Relaxed point defects in GaSe (P63/mmc)

Each is one defect in a periodic cell, named by the atoms that it adds and removes. Nearby atoms may have rearranged, and its site needn't be the most stable one. Unless it was free, the lattice is the bulk crystal's, which may come from another functional.

N in place of one Se atom (Ga64NSe63, charge -1), relaxed in r2SCAN+rVV10:
128
Lattice="15.0153 0 0 7.5076 13.0036 0 0 0 16.1148" pbc="T T T"
Se 1.88 1.083 1.649
Se 5.631 1.085 1.648
Se 9.386 1.086 1.649
Se 13.139 1.084 1.65
Se 3.755 4.336 1.649
Se 7.509 4.333 1.648
Se 11.264 4.334 1.649
Se 15.016 4.338 1.647
Se 5.63 7.587 1.647
Se 9.386 7.587 1.648
Se 13.14 7.585 1.649
Se 16.894 7.585 1.649
Se 7.509 10.838 1.65
Se 11.262 10.838 1.649
Se 18.771 10.837 1.648
Se 15.017 10.837 1.651
Ga 3.754 2.169 2.812
Ga 7.509 2.167 2.811
Ga 11.265 2.168 2.813
Ga 15.018 2.17 2.808
Ga 5.633 5.42 2.809
Ga 9.388 5.419 2.809
Ga 13.142 5.418 2.813
Ga 16.892 5.418 2.813
Ga 7.509 8.671 2.809
Ga 11.265 8.671 2.81
Ga 15.018 8.669 2.81
Ga 18.77 8.672 2.811
Ga 9.386 11.923 2.813
Ga 13.139 11.922 2.81
Ga 16.896 11.923 2.81
Ga 20.648 11.924 2.813
Ga 3.75 2.167 5.245
Ga 7.51 2.168 5.243
Ga 11.269 2.168 5.246
Ga 15.018 2.169 5.241
Ga 5.629 5.418 5.24
Ga 9.389 5.418 5.24
Ga 13.146 5.415 5.246
Ga 16.89 5.415 5.246
Ga 7.511 8.674 5.24
Ga 11.264 8.67 5.243
Ga 15.017 8.669 5.243
Ga 18.771 8.671 5.243
Ga 9.386 11.927 5.245
Ga 13.139 11.922 5.243
Ga 16.896 11.922 5.243
Ga 20.651 11.927 5.246
Se 1.873 1.087 6.411
Se 5.631 1.085 6.404
Se 9.388 1.085 6.404
Se 13.145 1.088 6.411
Se 3.754 4.334 6.403
Se 7.508 4.336 6.399
Se 11.264 4.336 6.403
Se 15.017 4.329 6.413
Se 5.633 7.586 6.399
Se 9.386 7.586 6.4
Se 13.14 7.585 6.404
Se 16.893 7.585 6.404
Se 7.51 10.839 6.403
Se 11.262 10.838 6.404
Se 15.017 10.837 6.401
Se 18.772 10.839 6.404
Se 3.639 2.175 9.699
Se 7.487 2.165 9.692
Se 11.338 2.166 9.7
Se 13.165 5.336 9.705
Se 16.827 5.338 9.7
Se 5.609 5.422 9.68
Se 9.368 5.419 9.681
Se 7.49 8.677 9.679
Se 11.249 8.675 9.698
Se 14.996 8.659 9.676
Se 18.746 8.678 9.696
Se 13.11 11.927 9.679
Se 16.881 11.926 9.677
Se 9.32 12.006 9.706
Se 20.678 12.007 9.699
N 14.994 2.171 10.209
Ga 5.551 1.101 10.823
Ga 9.421 1.099 10.822
Ga 1.554 1.266 10.814
Ga 13.424 1.262 10.812
Ga 14.995 3.986 10.813
Ga 3.723 4.333 10.836
Ga 7.487 4.339 10.834
Ga 11.251 4.325 10.836
Ga 13.137 7.528 10.827
Ga 16.856 7.531 10.823
Ga 5.614 7.589 10.835
Ga 9.363 7.588 10.836
Ga 14.995 10.836 10.832
Ga 7.489 10.853 10.837
Ga 11.202 10.882 10.829
Ga 18.792 10.887 10.824
Ga 1.824 1.11 13.25
Ga 13.164 1.108 13.248
Ga 15.004 4.292 13.249
Ga 5.6 1.096 13.255
Ga 9.384 1.095 13.254
Ga 3.737 4.332 13.27
Ga 7.491 4.344 13.264
Ga 11.25 4.33 13.269
Ga 5.623 7.586 13.265
Ga 9.363 7.582 13.266
Ga 13.12 7.565 13.258
Ga 16.875 7.569 13.255
Ga 7.492 10.844 13.27
Ga 11.231 10.845 13.259
Ga 14.999 10.836 13.26
Ga 18.77 10.849 13.255
Se 3.737 2.167 14.429
Se 7.494 2.17 14.41
Se 11.25 2.165 14.428
Se 5.619 5.424 14.433
Se 9.368 5.42 14.432
Se 13.128 5.414 14.428
Se 16.878 5.419 14.428
Se 7.494 8.67 14.434
Se 11.245 8.671 14.413
Se 14.998 8.667 14.414
Se 18.752 8.673 14.408
Se 9.37 11.927 14.427
Se 13.122 11.925 14.413
Se 16.879 11.925 14.412
Se 20.631 11.928 14.429
Se 15.001 2.171 14.521

N in place of one Se atom (Ga64NSe63, atomic moments summing to 0.7 μB), relaxed in r2SCAN+rVV10:
128
Lattice="15.0153 0 0 7.5076 13.0036 0 0 0 16.1148" pbc="T T T"
Se 1.878 1.083 1.648
Se 5.632 1.083 1.648
Se 9.386 1.084 1.648
Se 13.138 1.084 1.647
Se 3.754 4.335 1.648
Se 7.508 4.335 1.648
Se 11.264 4.335 1.648
Se 15.015 4.335 1.647
Se 5.631 7.586 1.648
Se 9.385 7.585 1.647
Se 13.139 7.586 1.648
Se 16.893 7.586 1.648
Se 7.509 10.836 1.648
Se 11.263 10.835 1.646
Se 15.016 10.837 1.649
Se 18.771 10.836 1.649
Ga 3.756 2.168 2.808
Ga 7.51 2.168 2.81
Ga 11.264 2.168 2.81
Ga 15.017 2.168 2.806
Ga 5.632 5.419 2.81
Ga 9.387 5.419 2.81
Ga 13.141 5.42 2.81
Ga 16.893 5.419 2.809
Ga 7.51 8.669 2.811
Ga 11.263 8.67 2.811
Ga 15.017 8.67 2.81
Ga 18.771 8.67 2.811
Ga 9.388 11.92 2.809
Ga 13.14 11.92 2.81
Ga 16.895 11.921 2.81
Ga 20.648 11.922 2.809
Ga 3.753 2.169 5.243
Ga 7.509 2.167 5.243
Ga 11.267 2.17 5.245
Ga 15.018 2.169 5.24
Ga 5.632 5.418 5.242
Ga 9.388 5.42 5.242
Ga 13.14 5.416 5.245
Ga 16.892 5.416 5.244
Ga 7.511 8.67 5.243
Ga 11.264 8.668 5.244
Ga 15.016 8.667 5.244
Ga 18.771 8.671 5.244
Ga 9.384 11.922 5.244
Ga 13.139 11.92 5.243
Ga 16.897 11.922 5.244
Ga 20.651 11.922 5.244
Se 1.873 1.086 6.406
Se 5.629 1.085 6.403
Se 9.388 1.087 6.404
Se 13.144 1.086 6.406
Se 3.754 4.334 6.403
Se 7.509 4.335 6.4
Se 11.262 4.335 6.406
Se 15.016 4.33 6.408
Se 5.631 7.585 6.399
Se 9.386 7.586 6.404
Se 13.139 7.582 6.407
Se 16.893 7.583 6.404
Se 7.508 10.836 6.404
Se 11.259 10.838 6.403
Se 15.017 10.836 6.4
Se 18.773 10.838 6.405
Se 3.635 2.171 9.727
Se 7.484 2.16 9.707
Se 11.33 2.158 9.733
Se 13.16 5.333 9.734
Se 16.815 5.331 9.729
Se 5.609 5.415 9.687
Se 9.367 5.409 9.691
Se 7.489 8.662 9.687
Se 11.242 8.663 9.704
Se 14.993 8.652 9.685
Se 18.745 8.67 9.703
Se 13.107 11.919 9.684
Se 16.878 11.919 9.688
Se 9.317 11.993 9.737
Se 20.673 12.001 9.728
N 14.991 2.16 10.333
Ga 5.561 1.083 10.84
Ga 9.401 1.078 10.849
Ga 1.591 1.232 10.831
Ga 13.38 1.231 10.832
Ga 14.988 4.02 10.83
Ga 13.133 7.541 10.848
Ga 16.853 7.543 10.842
Ga 5.61 7.582 10.847
Ga 14.991 10.828 10.842
Ga 11.217 10.862 10.847
Ga 18.775 10.87 10.844
Ga 3.729 4.339 10.853
Ga 7.484 4.333 10.852
Ga 11.238 4.324 10.86
Ga 9.362 7.576 10.852
Ga 7.484 10.827 10.855
Ga 1.834 1.096 13.288
Ga 5.601 1.074 13.271
Ga 9.371 1.081 13.28
Ga 13.145 1.096 13.288
Ga 3.742 4.337 13.286
Ga 7.491 4.333 13.284
Ga 11.226 4.332 13.293
Ga 14.993 4.299 13.285
Ga 5.61 7.577 13.278
Ga 9.366 7.584 13.284
Ga 13.12 7.572 13.277
Ga 16.872 7.573 13.273
Ga 7.485 10.819 13.287
Ga 11.236 10.833 13.277
Ga 14.997 10.83 13.273
Ga 18.757 10.84 13.274
Se 3.737 2.165 14.437
Se 7.484 2.157 14.428
Se 11.246 2.161 14.442
Se 13.117 5.411 14.436
Se 16.87 5.411 14.434
Se 11.251 8.666 14.437
Se 14.998 8.665 14.432
Se 18.748 8.67 14.428
Se 9.363 11.916 14.434
Se 13.121 11.91 14.434
Se 16.874 11.916 14.434
Se 20.629 11.921 14.44
Se 14.999 2.163 14.512
Se 5.62 5.417 14.451
Se 9.358 5.425 14.458
Se 7.485 8.654 14.45
